Relaxed point defects in Zn3BeSe4 (P-43m)

Each is one defect in a periodic cell, named by the atoms that it adds and removes. Nearby atoms may have rearranged, and its site needn't be the most stable one. Unless it was free, the lattice is the bulk crystal's, which may come from another functional.

V in place of one Zn atom (Be6Se24VZn17, charge +3), loosely relaxed in r2SCAN:
48
Lattice="-5.5407 -5.5407 5.5407 -5.5407 5.5407 5.5407 -5.5407 0 -11.0814" pbc="T T T"
Se -6.8 1.403 -6.924
Zn -8.226 -2.662 -5.605
Be -10.982 0.073 -5.619
Be -5.415 -0.03 -5.495
Zn -8.39 2.88 -5.478
Se -9.829 -4.127 -4.15
Se -12.335 -1.386 -4.151
Se -6.793 -1.296 -4.249
Se -9.748 1.31 -4.229
Se -4.23 1.34 -4.21
V -11.088 -2.758 -2.759
Zn -8.217 0.041 -2.846
Zn -2.768 -0.022 -2.771
Zn -11.077 2.78 -2.774
Zn -5.55 2.765 -2.726
Se -9.824 -1.378 -1.377
Se -4.217 -1.31 -1.315
Se -12.406 1.316 -1.312
Se -6.871 1.292 -1.303
Se -9.763 4.216 -1.315
Be -5.546 -0.023 -0.018
Be -0.122 -0.032 -0.05
Zn -8.296 2.76 0.018
Zn -8.218 -2.866 0.064
Be -11.165 0.065 0.068
Se -12.404 -1.301 1.331
Se -6.855 -1.313 1.296
Se -9.753 1.281 1.294
Se -4.272 1.317 1.324
Se -6.859 4.23 1.314
Zn -5.527 -2.778 2.722
Zn -2.827 -0.046 2.663
Zn -8.309 -0.036 2.77
Zn -11.02 2.762 2.763
Zn -5.599 2.76 2.775
Zn -13.788 -0.045 2.878
Se -6.849 -4.2 4.211
Se -9.763 -1.314 4.245
Se -4.215 -1.305 4.211
Se -12.345 1.319 4.218
Se -6.863 1.28 4.247
Se -4.288 4.242 4.249
Zn -8.404 -2.869 5.471
Zn -8.322 2.759 5.519
Be -11.073 -0.021 5.56
Se -9.743 1.289 6.846
Se -6.853 4.216 6.852
Zn -8.397 0.043 8.395

V in place of one Zn atom (Be6Se24VZn17, charge +1, atomic moments summing to 1.8 μB), loosely relaxed in r2SCAN:
48
Lattice="-5.5407 -5.5407 5.5407 -5.5407 5.5407 5.5407 -5.5407 0 -11.0814" pbc="T T T"
Se -6.865 1.308 -6.848
Zn -8.288 -2.734 -5.566
Be -11.046 0.033 -5.574
Be -5.499 -0.017 -5.515
Zn -8.333 2.805 -5.513
Se -9.761 -4.228 -4.23
Se -6.838 -1.314 -4.229
Se -9.762 1.315 -4.225
Se -4.229 1.314 -4.212
V -11.082 -2.762 -2.764
Zn -8.275 0.017 -2.794
Zn -2.768 -0.014 -2.771
Zn -11.077 2.784 -2.769
Zn -5.539 2.773 -2.754
Se -9.756 -1.308 -1.296
Se -4.222 -1.312 -1.311
Se -12.399 1.32 -1.314
Se -6.856 1.309 -1.31
Se -9.763 4.224 -1.305
Zn -8.276 -2.815 0.034
Be -11.113 0.035 0.032
Be -5.541 -0.008 -0.007
Be -0.04 -0.017 -0.025
Zn -8.304 2.764 0.006
Se -12.395 -1.305 1.323
Se -6.856 -1.311 1.307
Se -9.762 1.308 1.314
Se -4.243 1.314 1.316
Se -6.857 4.228 1.309
Zn -2.789 -0.022 2.726
Zn -5.535 -2.77 2.752
Zn -13.83 -0.018 2.812
Zn -8.308 -0.009 2.77
Zn -11.056 2.771 2.775
Zn -5.556 2.774 2.766
Se -6.848 -4.223 4.213
Se -9.762 -1.311 4.233
Se -4.223 -1.307 4.218
Se -12.375 1.313 4.227
Se -6.852 1.309 4.227
Se -4.237 4.229 4.232
Zn -8.342 -2.815 5.506
Be -11.077 -0.007 5.549
Zn -8.313 2.764 5.529
Se -6.862 -1.31 6.84
Se -9.76 1.311 6.849
Se -6.853 4.22 6.846
Zn -8.339 0.02 8.333

V in place of one Zn atom (Be6Se24VZn17, charge -1, atomic moments summing to 3.1 μB), loosely relaxed in r2SCAN:
48
Lattice="-5.5407 -5.5407 5.5407 -5.5407 5.5407 5.5407 -5.5407 0 -11.0814" pbc="T T T"
Zn -8.253 -0.015 -8.3
Se -6.843 1.213 -6.762
Zn -8.364 -2.787 -5.534
Be -5.579 -0.059 -5.472
Zn -8.257 2.754 -5.546
Se -9.782 -4.326 -4.318
Se -6.903 -1.36 -4.166
Se -9.761 1.332 -4.239
Se -4.24 1.302 -4.206
V -11.079 -2.782 -2.765
Zn -13.797 -0.008 -2.802
Zn -2.769 0.002 -2.772
Zn -11.079 2.762 -2.77
Zn -5.575 -2.778 -2.714
Zn -8.36 -0.004 -2.741
Se -4.229 -1.308 -1.305
Se -12.399 1.333 -1.302
Se -6.843 1.318 -1.305
Se -9.785 4.207 -1.282
Se -9.796 -1.215 -1.218
Zn -8.367 -2.738 -0.001
Be -5.524 0.014 0.008
Zn -8.309 2.763 0.002
Be -11.083 0.057 0.052
Se -12.39 -1.3 1.338
Se -6.853 -1.301 1.313
Se -4.17 1.308 1.295
Se -6.849 4.233 1.304
Se -9.771 1.361 1.365
Zn -5.505 2.763 2.714
Zn -11.078 -2.758 2.781
Zn -5.535 -2.761 2.76
Zn -13.91 -0.015 2.759
Zn -8.309 0.012 2.77
Se -6.835 -4.242 4.205
Se -9.762 -1.302 4.231
Se -4.229 -1.302 4.204
Se -12.448 1.306 4.247
Se -6.846 1.359 4.177
Zn -8.246 -2.742 5.539
Be -11.093 0.014 5.533
Be -5.536 0.054 5.49
Zn -8.308 2.763 5.535
Be -5.5 5.479 5.473
Se -6.816 -1.221 6.761
Se -9.771 1.316 6.845
Se -6.835 4.207 6.824
Se -9.716 -1.362 9.708

V in place of one Zn atom (Be6Se24VZn17, charge -3, atomic moments summing to 3 μB), loosely relaxed in r2SCAN:
48
Lattice="-5.5407 -5.5407 5.5407 -5.5407 5.5407 5.5407 -5.5407 0 -11.0814" pbc="T T T"
Zn -7.76 0.621 -8.73
Se -6.76 0.972 -6.544
Zn -8.001 2.895 -5.876
Zn -8.431 -2.732 -5.566
Be -5.474 -0.191 -5.318
Se -9.653 1.462 -4.346
Se -9.83 -4.224 -4.237
Se -6.898 -1.444 -4.102
Se -4.249 1.286 -4.112
Zn -8.466 -0.027 -2.831
Zn -11.055 2.725 -2.811
V -11.597 -2.831 -2.729
Zn -2.777 0.006 -2.683
Se -6.958 1.266 -1.38
Se -9.894 -1.334 -1.337
Se -4.28 -1.343 -1.29
Se -12.41 1.36 -1.292
Se -9.744 4.162 -1.277
Zn -8.458 -2.778 -0.018
Be -11.094 0.012 0.003
Be -5.723 -0.048 -0.019
Zn -8.292 2.724 0.014
Se -4.462 1.218 1.192
Se -6.984 -1.369 1.322
Se -12.374 -1.283 1.344
Se -9.769 1.302 1.344
Se -6.91 4.264 1.312
Zn -13.929 0.01 2.728
Zn -5.534 2.764 2.653
Zn -5.525 -2.671 2.821
Zn -11.107 2.679 2.847
Zn -11.078 -2.709 2.879
Zn -8.385 -0.053 2.855
Se -4.142 -1.2 4.115
Se -6.871 1.387 4.135
Se -6.798 -4.238 4.211
Se -12.481 1.285 4.266
Se -9.752 -1.344 4.359
Be -5.413 0.145 5.406
Be -11.097 -0.003 5.526
Zn -8.318 2.748 5.539
Zn -7.691 -3.18 6.257
Se -6.756 -0.975 6.704
Se -6.803 4.183 6.785
Se -9.823 1.364 6.853
Zn -8.262 0.041 8.25
Se -9.745 -1.313 9.646
Be -11.016 -0.048 11.008

V in place of one Zn atom (Be6Se24VZn17, charge -2, atomic moments summing to 2.5 μB), loosely relaxed in r2SCAN:
48
Lattice="-5.5407 -5.5407 5.5407 -5.5407 5.5407 5.5407 -5.5407 0 -11.0814" pbc="T T T"
Zn -7.762 0.601 -8.73
Se -6.796 1.168 -6.554
Zn -8.425 -2.704 -5.588
Zn -8.243 2.772 -5.489
Be -5.521 -0.091 -5.336
Se -9.785 -4.258 -4.281
Se -9.762 1.376 -4.235
Se -6.908 -1.401 -4.135
Se -4.248 1.308 -4.106
V -11.476 -2.888 -2.883
Zn -8.424 -0.043 -2.77
Zn -2.776 0 -2.702
Zn -11.108 2.778 -2.75
Se -15.178 -1.395 -1.427
Se -6.954 1.29 -1.354
Se -9.896 -1.358 -1.34
Se -4.272 -1.344 -1.305
Se -12.435 1.343 -1.293
Se -9.79 4.225 -1.262
Be -16.504 -0.098 -0.115
Zn -8.439 -2.771 0.009
Be -11.108 0.006 0
Be -5.691 -0.046 -0.026
Zn -8.321 2.754 0.016
Se -4.422 1.233 1.181
Se -6.964 -1.35 1.323
Se -9.787 1.3 1.322
Se -6.896 4.259 1.307
Se -12.393 -1.277 1.374
Zn -5.519 2.757 2.645
Zn -5.506 -2.661 2.804
Zn -13.909 0.036 2.776
Zn -8.394 -0.047 2.838
Zn -11.111 2.7 2.814
Zn -11.071 -2.708 2.892
Se -4.127 -1.173 4.101
Se -6.864 1.387 4.123
Se -6.736 -4.288 4.171
Se -9.743 -1.342 4.347
Se -12.465 1.317 4.271
Be -5.448 0.122 5.377
Be -11.089 -0.01 5.509
Zn -8.313 2.749 5.524
Zn -7.674 -3.26 6.18
Se -6.783 -1.033 6.667
Se -9.81 1.36 6.839
Se -6.785 4.187 6.767
Zn -8.275 0.057 8.215

V in place of one Zn atom (Be6Se24VZn17, atomic moments summing to 2.6 μB), loosely relaxed in r2SCAN:
48
Lattice="-5.5407 -5.5407 5.5407 -5.5407 5.5407 5.5407 -5.5407 0 -11.0814" pbc="T T T"
Zn -8.284 -0.005 -8.32
Se -6.848 1.303 -6.845
Zn -8.319 -2.766 -5.577
Be -5.567 -0.013 -5.518
Zn -8.295 2.77 -5.545
Se -9.752 -4.35 -4.362
Se -6.89 -1.324 -4.206
Se -9.761 1.321 -4.23
Se -4.247 1.313 -4.22
V -10.896 -2.775 -2.768
Zn -13.832 -0.008 -2.781
Zn -2.783 -0.004 -2.781
Zn -11.082 2.776 -2.782
Zn -5.555 -2.747 -2.737
Zn -8.313 0.027 -2.746
Se -4.229 -1.304 -1.301
Se -12.392 1.325 -1.314
Se -6.851 1.329 -1.297
Se -9.789 4.22 -1.297
Se -9.756 -1.191 -1.178
Zn -8.312 -2.758 0.038
Be -5.539 0.004 0.005
Zn -8.318 2.779 0.008
Be -11.106 0.076 0.081
Se -12.397 -1.31 1.333
Se -6.848 -1.301 1.332
Se -4.206 1.299 1.297
Se -6.856 4.228 1.314
Se -9.772 1.361 1.362
Zn -5.537 2.737 2.734
Zn -11.077 -2.759 2.787
Zn -5.531 -2.775 2.765
Zn -13.877 -0.025 2.772
Zn -8.318 0.005 2.78
Se -6.855 -4.242 4.201
Se -9.766 -1.305 4.241
Se -4.228 -1.299 4.209
Se -12.432 1.321 4.227
Se -6.853 1.314 4.221
Se -4.213 4.178 4.172
Zn -8.29 -2.774 5.531
Be -11.098 0.005 5.54
Be -5.536 0.014 5.53
Zn -8.321 2.753 5.533
Be -5.554 5.463 5.452
Se -6.839 -1.309 6.838
Se -9.769 1.301 6.85
Se -6.858 4.208 6.826

V in place of one Zn atom (Be6Se24VZn17, charge +2, atomic moments summing to 1 μB), loosely relaxed in r2SCAN:
48
Lattice="-5.5407 -5.5407 5.5407 -5.5407 5.5407 5.5407 -5.5407 0 -11.0814" pbc="T T T"
Se -9.76 -1.312 -6.86
Se -6.818 1.343 -6.877
Zn -8.255 -2.703 -5.576
Be -11.018 0.045 -5.587
Be -5.458 -0.019 -5.511
Zn -8.363 2.838 -5.503
Se -9.811 -4.19 -4.2
Se -12.355 -1.332 -4.205
Se -6.808 -1.309 -4.238
Se -9.752 1.311 -4.225
Se -4.227 1.331 -4.216
V -11.087 -2.756 -2.764
Zn -8.243 0.024 -2.821
Zn -2.77 -0.012 -2.77
Zn -11.076 2.783 -2.772
Zn -5.542 2.77 -2.74
Se -9.804 -1.331 -1.333
Se -4.219 -1.313 -1.313
Se -12.404 1.317 -1.313
Se -6.861 1.297 -1.308
Se -9.758 4.222 -1.313
Zn -8.25 -2.832 0.042
Be -11.137 0.045 0.045
Be -5.538 -0.014 -0.011
Be -0.08 -0.017 -0.029
Zn -8.296 2.76 0.009
Se -12.399 -1.308 1.322
Se -6.854 -1.31 1.3
Se -9.756 1.293 1.299
Se -4.253 1.319 1.321
Se -6.861 4.231 1.312
Zn -5.531 -2.774 2.738
Zn -2.811 -0.033 2.703
Zn -13.809 -0.028 2.835
Zn -8.308 -0.018 2.77
Zn -11.034 2.759 2.769
Zn -5.584 2.765 2.771
Se -6.851 -4.209 4.215
Se -9.763 -1.308 4.24
Se -12.365 1.317 4.221
Se -6.857 1.293 4.242
Se -4.269 4.233 4.241
Zn -8.367 -2.83 5.493
Zn -8.32 2.759 5.526
Be -11.08 -0.014 5.553
Se -9.753 1.296 6.848
Se -6.859 4.22 6.852
Zn -8.372 0.027 8.367

Pd in place of one Zn atom (Be6PdSe24Zn17, atomic moments summing to 1.6 μB), relaxed in r2SCAN:
48
Lattice="-5.5407 -5.5407 5.5407 -5.5407 5.5407 5.5407 -5.5407 0 -11.0814" pbc="T T T"
Zn -8.276 0.039 -8.331
Se -9.743 -1.293 -6.877
Se -6.83 1.35 -6.862
Zn -8.317 -2.781 -5.576
Be -11.061 -0.011 -5.544
Be -5.569 0.011 -5.524
Zn -8.306 2.772 -5.533
Se -9.78 -4.325 -4.376
Se -12.338 -1.361 -4.228
Se -6.903 -1.309 -4.214
Se -9.764 1.312 -4.222
Se -4.258 1.305 -4.205
Pd -10.829 -2.784 -2.755
Zn -13.803 -0.034 -2.781
Zn -2.784 -0.028 -2.784
Zn -11.08 2.787 -2.776
Zn -5.569 2.769 -2.75
Zn -5.579 -2.742 -2.729
Zn -8.36 -0.014 -2.731
Se -4.234 -1.313 -1.298
Se -12.382 1.315 -1.321
Se -6.874 1.311 -1.3
Se -9.794 4.247 -1.306
Se -9.799 -1.216 -1.158
Be -5.548 -0.003 0.003
Zn -8.335 2.782 -0.005
Zn -8.342 -2.761 0.053
Be -11.107 0.065 0.086
Se -12.413 -1.302 1.345
Se -6.844 -1.309 1.333
Se -4.21 1.305 1.279
Se -6.856 4.218 1.301
Se -9.786 1.368 1.372
Zn -5.53 2.738 2.727
Zn -5.503 -2.777 2.758
Zn -13.9 0.031 2.762
Zn -8.313 0.014 2.776
Se -6.847 -4.242 4.182
Se -9.766 -1.313 4.23
Se -12.438 1.327 4.244
Se -6.839 1.306 4.228
Se -4.215 4.181 4.173
Be -5.545 5.482 5.449
Zn -8.273 -2.779 5.516
Be -11.09 0.002 5.535
Zn -8.301 2.765 5.54
Se -9.744 1.291 6.85
Se -6.847 4.23 6.833

Pd in place of one Zn atom (Be6PdSe24Zn17, charge +2, atomic moments summing to 1.5 μB), loosely relaxed in r2SCAN:
48
Lattice="-5.5407 -5.5407 5.5407 -5.5407 5.5407 5.5407 -5.5407 0 -11.0814" pbc="T T T"
Se -6.814 1.271 -6.805
Zn -8.32 -2.732 -5.569
Be -10.999 0.062 -5.602
Be -5.477 -0.043 -5.481
Zn -8.303 2.807 -5.51
Se -9.814 -4.261 -4.263
Se -12.328 -1.269 -4.276
Se -6.867 -1.322 -4.22
Se -9.744 1.324 -4.23
Se -4.239 1.322 -4.195
Pd -11.088 -2.769 -2.763
Zn -13.853 0.024 -2.755
Zn -8.298 0.018 -2.784
Zn -2.769 -0.012 -2.773
Zn -11.077 2.782 -2.773
Zn -5.535 -2.769 -2.745
Zn -5.549 2.776 -2.733
Se -15.29 -1.319 -1.321
Se -9.829 -1.272 -1.266
Se -4.222 -1.313 -1.312
Se -12.413 1.333 -1.304
Se -6.864 1.296 -1.297
Se -9.771 4.204 -1.287
Zn -8.312 -2.81 0.031
Be -5.534 -0.011 -0.006
Zn -8.298 2.755 0.022
Be -11.163 0.063 0.063
Se -12.414 -1.289 1.35
Se -6.862 -1.311 1.295
Se -9.776 1.311 1.321
Se -4.216 1.317 1.308
Se -6.852 4.228 1.314
Zn -5.522 -2.776 2.728
Zn -2.745 -0.013 2.716
Zn -5.536 2.773 2.742
Zn -13.877 -0.014 2.833
Zn -8.307 -0.007 2.767
Se -6.838 -4.221 4.196
Se -9.753 -1.307 4.243
Se -4.212 -1.295 4.193
Se -12.399 1.318 4.232
Se -6.838 1.309 4.215
Zn -8.304 -2.809 5.504
Be -11.085 -0.012 5.548
Zn -8.316 2.752 5.513
Be -5.606 5.495 5.48
Se -9.75 1.293 6.832
Se -6.85 4.208 6.832

Pd in place of one Zn atom (Be6PdSe24Zn17, charge +4), loosely relaxed in r2SCAN:
48
Lattice="-5.5407 -5.5407 5.5407 -5.5407 5.5407 5.5407 -5.5407 0 -11.0814" pbc="T T T"
Se -6.829 1.338 -6.844
Zn -8.277 -2.706 -5.601
Be -10.971 0.039 -5.595
Be -5.454 -0.017 -5.496
Zn -8.339 2.835 -5.478
Se -9.819 -4.216 -4.262
Se -12.338 -1.336 -4.258
Se -6.844 -1.305 -4.243
Se -9.74 1.301 -4.214
Se -4.245 1.333 -4.195
Pd -11.043 -2.754 -2.755
Zn -8.264 0.01 -2.781
Zn -2.782 -0.023 -2.777
Zn -11.076 2.772 -2.769
Zn -5.519 -2.75 -2.743
Zn -5.568 2.763 -2.725
Se -4.217 -1.305 -1.299
Se -12.414 1.311 -1.32
Se -6.872 1.288 -1.276
Se -9.778 4.222 -1.298
Se -9.826 -1.296 -1.237
Be -0.116 -0.045 -0.069
Be -5.535 -0.009 0.003
Zn -8.305 2.772 0.029
Zn -8.273 -2.827 0.071
Be -11.191 0.075 0.085
Se -6.852 -1.301 1.304
Se -9.778 1.306 1.312
Se -4.241 1.318 1.316
Se -6.853 4.236 1.321
Se -12.424 -1.284 1.365
Zn -5.511 -2.78 2.727
Zn -2.754 -0.006 2.688
Zn -8.315 -0.016 2.772
Zn -5.57 2.763 2.757
Zn -13.875 0.016 2.858
Se -6.847 -4.207 4.192
Se -9.768 -1.307 4.245
Se -4.201 -1.294 4.187
Se -12.378 1.324 4.236
Se -4.248 4.228 4.248
Se -6.834 1.284 4.253
Zn -8.349 -2.832 5.479
Zn -8.325 2.741 5.515
Be -11.081 -0.012 5.553
Se -9.746 1.276 6.839
Se -6.849 4.208 6.84
Zn -8.342 -0.001 8.341

Pd in place of one Zn atom (Be6PdSe24Zn17, charge -2), loosely relaxed in r2SCAN:
48
Lattice="-5.5407 -5.5407 5.5407 -5.5407 5.5407 5.5407 -5.5407 0 -11.0814" pbc="T T T"
Zn -8.25 -0.002 -8.258
Se -9.764 -1.325 -6.854
Se -6.824 1.249 -6.818
Zn -8.249 2.7 -5.583
Zn -8.354 -2.841 -5.52
Be -5.602 -0.038 -5.528
Se -9.766 -4.313 -4.296
Se -6.894 -1.355 -4.194
Se -9.768 1.309 -4.242
Se -4.221 1.287 -4.238
Se -12.375 4.212 -4.243
Pd -11.03 -2.772 -2.784
Zn -13.78 -0.036 -2.824
Zn -2.762 0.003 -2.779
Zn -11.072 2.74 -2.779
Zn -5.575 -2.774 -2.74
Zn -8.367 -0.03 -2.739
Se -4.224 -1.315 -1.31
Se -12.378 1.307 -1.319
Se -6.827 1.318 -1.323
Se -9.77 4.212 -1.314
Se -9.761 -1.254 -1.249
Zn -8.353 -2.731 -0.033
Be -16.552 -0.045 -0.036
Be -11.042 0.006 0.005
Be -5.522 0.015 0.008
Zn -8.307 2.762 -0.025
Se -12.376 -1.331 1.3
Se -6.837 -1.31 1.319
Se -4.175 1.301 1.3
Se -9.764 1.354 1.346
Se -6.843 4.227 1.293
Zn -11.066 -2.773 2.741
Zn -13.889 -0.006 2.706
Zn -5.5 2.762 2.726
Zn -5.531 -2.766 2.784
Zn -8.305 0.009 2.761
Se -6.84 -4.25 4.219
Se -9.767 -1.31 4.206
Se -12.429 1.298 4.229
Se -6.846 1.347 4.183
Be -11.081 0.014 5.519
Be -5.568 0.001 5.527
Zn -8.295 2.764 5.545
Zn -8.248 -2.726 5.554
Se -6.833 -1.269 6.787
Se -9.775 1.32 6.847
Se -9.714 -1.36 9.712

Pd in place of one Zn atom (Be6PdSe24Zn17, charge -1, atomic moments summing to 0.8 μB), loosely relaxed in r2SCAN:
48
Lattice="-5.5407 -5.5407 5.5407 -5.5407 5.5407 5.5407 -5.5407 0 -11.0814" pbc="T T T"
Zn -8.23 -0.012 -8.292
Se -6.792 1.215 -6.784
Zn -8.226 2.73 -5.572
Zn -8.373 -2.809 -5.534
Be -5.575 -0.072 -5.481
Se -9.807 -4.334 -4.33
Se -9.745 1.331 -4.251
Se -6.909 -1.367 -4.174
Se -4.234 1.292 -4.214
Pd -11.034 -2.776 -2.775
Zn -13.769 -0.038 -2.821
Zn -2.761 -0.003 -2.781
Zn -11.072 2.751 -2.781
Zn -5.573 -2.78 -2.722
Zn -8.372 -0.019 -2.738
Se -4.223 -1.313 -1.313
Se -12.399 1.327 -1.312
Se -6.842 1.303 -1.315
Se -9.776 4.193 -1.289
Se -9.813 -1.221 -1.214
Zn -8.369 -2.741 -0.014
Be -5.515 0.009 0.005
Zn -8.3 2.752 -0.006
Be -11.088 0.053 0.051
Se -12.393 -1.307 1.337
Se -6.844 -1.312 1.306
Se -4.158 1.303 1.296
Se -6.844 4.229 1.292
Se -9.768 1.354 1.358
Zn -13.925 -0.012 2.74
Zn -5.501 2.761 2.707
Zn -11.074 -2.768 2.772
Zn -5.518 -2.774 2.75
Zn -8.302 0.001 2.76
Se -6.826 -4.25 4.194
Se -9.754 -1.312 4.223
Se -4.216 -1.31 4.193
Se -12.45 1.299 4.232
Se -6.838 1.349 4.168
Zn -8.227 -2.744 5.537
Be -11.086 0.01 5.521
Be -5.522 0.047 5.481
Zn -8.304 2.751 5.522
Be -5.497 5.46 5.46
Se -6.779 -1.239 6.75
Se -9.752 1.297 6.839
Se -6.835 4.193 6.815
Se -9.7 -1.374 9.699

Pd in place of one Zn atom (Be6PdSe24Zn17, charge +1, atomic moments summing to 0.8 μB), relaxed in r2SCAN:
48
Lattice="-5.5407 -5.5407 5.5407 -5.5407 5.5407 5.5407 -5.5407 0 -11.0814" pbc="T T T"
Zn -8.236 0.029 -8.364
Se -6.755 1.345 -6.884
Zn -8.343 -2.75 -5.579
Be -11 0.023 -5.573
Zn -8.262 2.782 -5.552
Be -5.533 -0.011 -5.509
Se -9.843 -4.34 -4.369
Se -12.264 -1.339 -4.221
Se -6.911 -1.311 -4.216
Se -9.739 1.339 -4.241
Se -4.267 1.322 -4.202
Pd -10.757 -2.763 -2.766
Zn -13.802 -0.037 -2.773
Zn -8.347 0.018 -2.752
Zn -2.8 -0.007 -2.783
Zn -11.091 2.783 -2.788
Zn -5.575 -2.739 -2.73
Zn -5.567 2.771 -2.724
Se -4.238 -1.31 -1.301
Se -12.411 1.333 -1.307
Se -6.882 1.304 -1.28
Se -9.799 4.215 -1.291
Se -9.858 -1.18 -1.169
Zn -8.346 -2.772 0.042
Be -5.541 -0.007 0.006
Zn -8.328 2.772 0.021
Be -11.158 0.109 0.118
Se -6.862 -1.307 1.319
Se -4.207 1.308 1.294
Se -6.865 4.22 1.322
Se -12.422 -1.289 1.362
Se -9.786 1.356 1.375
Zn -5.511 -2.78 2.738
Zn -5.544 2.729 2.735
Zn -13.923 0.001 2.798
Zn -8.32 -0.003 2.787
Se -6.853 -4.234 4.178
Se -4.187 -1.276 4.171
Se -12.446 1.333 4.234
Se -6.842 1.287 4.238
Se -4.205 4.172 4.18
Se -9.758 -1.319 4.26
Be -5.591 5.448 5.416
Zn -8.262 -2.791 5.539
Be -11.104 -0.01 5.546
Zn -8.335 2.733 5.517
Se -9.747 1.267 6.847
Se -6.861 4.197 6.803

Pd in place of one Zn atom (Be6PdSe24Zn17, charge +3, atomic moments summing to 0.7 μB), relaxed in r2SCAN:
48
Lattice="-5.5407 -5.5407 5.5407 -5.5407 5.5407 5.5407 -5.5407 0 -11.0814" pbc="T T T"
Se -6.82 1.354 -6.857
Zn -8.284 -2.708 -5.607
Be -10.969 0.037 -5.591
Be -5.447 -0.012 -5.501
Zn -8.323 2.824 -5.499
Se -9.819 -4.247 -4.311
Se -12.323 -1.358 -4.24
Se -6.85 -1.297 -4.248
Se -9.745 1.316 -4.22
Se -4.24 1.332 -4.195
Pd -10.968 -2.762 -2.75
Zn -8.281 0.013 -2.789
Zn -2.778 -0.028 -2.781
Zn -11.086 2.784 -2.771
Zn -5.524 -2.75 -2.744
Zn -13.858 -0.027 -2.746
Zn -5.568 2.763 -2.728
Se -4.221 -1.307 -1.302
Se -12.413 1.314 -1.319
Se -6.878 1.286 -1.285
Se -9.777 4.225 -1.304
Se -9.835 -1.258 -1.217
Be -5.542 -0.016 -0.003
Zn -8.309 2.768 0.018
Zn -8.279 -2.821 0.059
Be -11.177 0.083 0.093
Se -6.862 -1.3 1.307
Se -9.778 1.321 1.326
Se -4.242 1.311 1.307
Se -6.854 4.224 1.314
Se -12.419 -1.288 1.36
Zn -5.52 -2.782 2.718
Zn -2.739 0.009 2.687
Zn -5.573 2.747 2.749
Zn -13.881 0.011 2.829
Zn -8.318 -0.007 2.78
Se -6.849 -4.214 4.186
Se -9.765 -1.315 4.247
Se -4.196 -1.286 4.176
Se -12.393 1.324 4.227
Se -4.243 4.202 4.225
Se -6.841 1.276 4.261
Zn -8.333 -2.828 5.494
Be -11.085 -0.012 5.549
Zn -8.325 2.748 5.522
Be -5.631 5.491 5.451
Se -9.737 1.27 6.847
Se -6.848 4.215 6.828

Co in place of one Zn atom (Be6CoSe24Zn17, charge +1, atomic moments summing to 3.5 μB), relaxed in r2SCAN:
48
Lattice="-5.5407 -5.5407 5.5407 -5.5407 5.5407 5.5407 -5.5407 0 -11.0814" pbc="T T T"
Se -6.855 -1.313 -9.762
Se -9.758 -1.309 -6.854
Se -6.814 1.341 -6.877
Be -11.055 0.009 -5.551
Zn -8.293 -2.751 -5.546
Be -5.502 0.002 -5.538
Zn -8.324 2.793 -5.534
Se -9.812 -4.195 -4.201
Se -12.351 -1.339 -4.198
Se -6.831 -1.309 -4.242
Se -9.756 1.306 -4.229
Se -4.226 1.33 -4.225
Co -11.084 -2.77 -2.767
Zn -8.289 -0.008 -2.792
Zn -2.769 0 -2.771
Zn -11.076 2.773 -2.772
Zn -5.546 2.77 -2.755
Se -9.809 -1.338 -1.341
Se -4.221 -1.312 -1.315
Se -12.402 1.309 -1.312
Se -6.862 1.298 -1.311
Se -9.76 4.23 -1.319
Zn -8.291 -2.789 -0.001
Be -11.102 0.01 0.01
Be -5.541 -0.009 -0.004
Be -0.036 0.004 -0.003
Zn -8.303 2.766 0.002
Se -12.399 -1.306 1.317
Se -6.856 -1.316 1.304
Se -9.76 1.299 1.301
Se -4.245 1.321 1.32
Se -6.857 4.228 1.316
Zn -2.782 0.002 2.744
Zn -5.528 -2.771 2.755
Zn -13.835 0.007 2.795
Zn -8.309 -0.009 2.771
Zn -11.055 2.769 2.761
Zn -5.558 2.772 2.781
Se -6.851 -4.21 4.224
Se -9.763 -1.315 4.237
Se -12.372 1.321 4.222
Se -6.854 1.3 4.241
Se -4.244 4.234 4.245
Zn -8.327 -2.79 5.538
Be -11.079 -0.009 5.547
Zn -8.315 2.766 5.535
Se -9.756 1.3 6.851
Zn -8.329 -0.006 8.331

Co in place of one Zn atom (Be6CoSe24Zn17, charge +3, atomic moments summing to 2 μB), loosely relaxed in r2SCAN:
48
Lattice="-5.5407 -5.5407 5.5407 -5.5407 5.5407 5.5407 -5.5407 0 -11.0814" pbc="T T T"
Se -9.755 -1.297 -6.852
Se -6.777 1.347 -6.882
Be -11.025 0.043 -5.578
Zn -8.298 -2.737 -5.546
Be -5.458 -0.019 -5.517
Zn -8.311 2.798 -5.532
Se -9.851 -4.182 -4.186
Se -12.313 -1.338 -4.192
Se -6.822 -1.306 -4.242
Se -9.75 1.309 -4.229
Se -4.232 1.335 -4.227
Se -12.391 4.225 -4.228
Co -11.084 -2.761 -2.764
Zn -8.287 -0.008 -2.809
Zn -2.764 -0.003 -2.771
Zn -11.08 2.769 -2.764
Zn -13.866 -0.013 -2.745
Zn -5.562 2.761 -2.748
Se -9.86 -1.333 -1.344
Se -4.222 -1.303 -1.308
Se -12.421 1.313 -1.304
Se -6.87 1.279 -1.314
Se -9.758 4.231 -1.317
Zn -8.287 -2.803 0.011
Be -11.133 0.03 0.035
Be -5.544 -0.011 -0.005
Be -0.046 -0.012 -0.023
Zn -8.298 2.746 0.003
Se -12.406 -1.297 1.329
Se -6.859 -1.308 1.298
Se -9.774 1.299 1.3
Se -4.244 1.318 1.316
Se -6.86 4.236 1.305
Zn -5.521 -2.77 2.741
Zn -2.769 0.001 2.72
Zn -13.841 0.016 2.805
Zn -8.312 -0.013 2.776
Zn -11.049 2.759 2.772
Zn -5.568 2.767 2.765
Se -6.836 -4.207 4.232
Se -9.771 -1.317 4.239
Se -12.375 1.322 4.223
Se -6.849 1.301 4.241
Se -4.248 4.226 4.247
Zn -8.323 -2.798 5.525
Be -11.079 -0.012 5.544
Zn -8.321 2.758 5.534
Se -9.756 1.285 6.853
